Orthorhombic MgIr2O6 from first principles

This crystal was derived from MgIr2O6 (P42/mnm; itself a constructed crystal) by rearranging the Mg and Ir atoms into a pattern of space group Cmmm.

Structure relaxed by r2SCAN in the program VASP. Relaxed separately: the machine-learned potential MACE-MPA-0 and N12 (VASP).

Computing times, on virtual CPUs of a shared Intel Xeon server
Method | k-points | One run
r2SCAN (VASP) | 7×7×3 | not given
r2SCAN (GPAW) | 7×7×3 | 11 min on 8 CPUs
N12 (VASP) | 7×7×3 | not given
LAK (VASP) | 7×7×3 | not given
MACE-MPA-0 | n/a | under 1 s on 1 CPU
One run is the wall time to compute the 18-atom cell from scratch, at fixed geometry with those k-points, plus any analysis of its bands, orbitals and charges, which differs between methods.

N12 is a nonseparable gradient functional of the Minnesota family, fitted to molecules and solids. The density of states is a broadened average over interpolated bands, and can be 20% or more from the value at the Fermi level itself.

The crystal is orthorhombic (Cmmm). Its primitive cell in extended XYZ format, in Å:
18
Lattice="4.5354 0.0384 0 0.0384 4.5354 0 0 0 9.3901" pbc="T T T"
O 1.471 1.471 9.386
O 3.181 3.181 9.386
O 0.966 3.686 4.73
O 3.686 0.966 4.73
O 1.471 1.471 3.134
O 3.204 3.204 6.26
O 0.966 3.686 7.79
O 3.637 1.015 1.565
O 3.181 3.181 3.134
O 1.448 1.448 6.26
O 3.686 0.966 7.79
O 1.015 3.637 1.565
Mg 0.039 0.039 0.029
Mg 0.039 0.039 3.101
Ir 2.326 2.326 4.684
Ir 0.039 0.039 6.26
Ir 2.326 2.326 7.836
Ir 2.326 2.326 1.565

Property | Method and value
Formation energy (eV/atom) | r2SCAN gives −1.325, MACE-MPA-0 gives −1.310, N12 gives −1.130
Volume per atom (Å³) | r2SCAN gives 10.73, MACE-MPA-0 gives 11.11, N12 gives 10.50
Bulk modulus (GPa) | MACE-MPA-0 gives 174
Density of states within 0.4 eV of E_F (states/eV per atom) | r2SCAN gives 0.48, N12 gives 0.51

It has no band gap in r2SCAN, and the states at the Fermi level are mainly Ir d and O p.

At 0 K, MACE-MPA-0 finds no imaginary vibration in a supercell of 72 atoms. In r2SCAN another ordering, of space group P42/mnm, lies 26 meV/atom lower.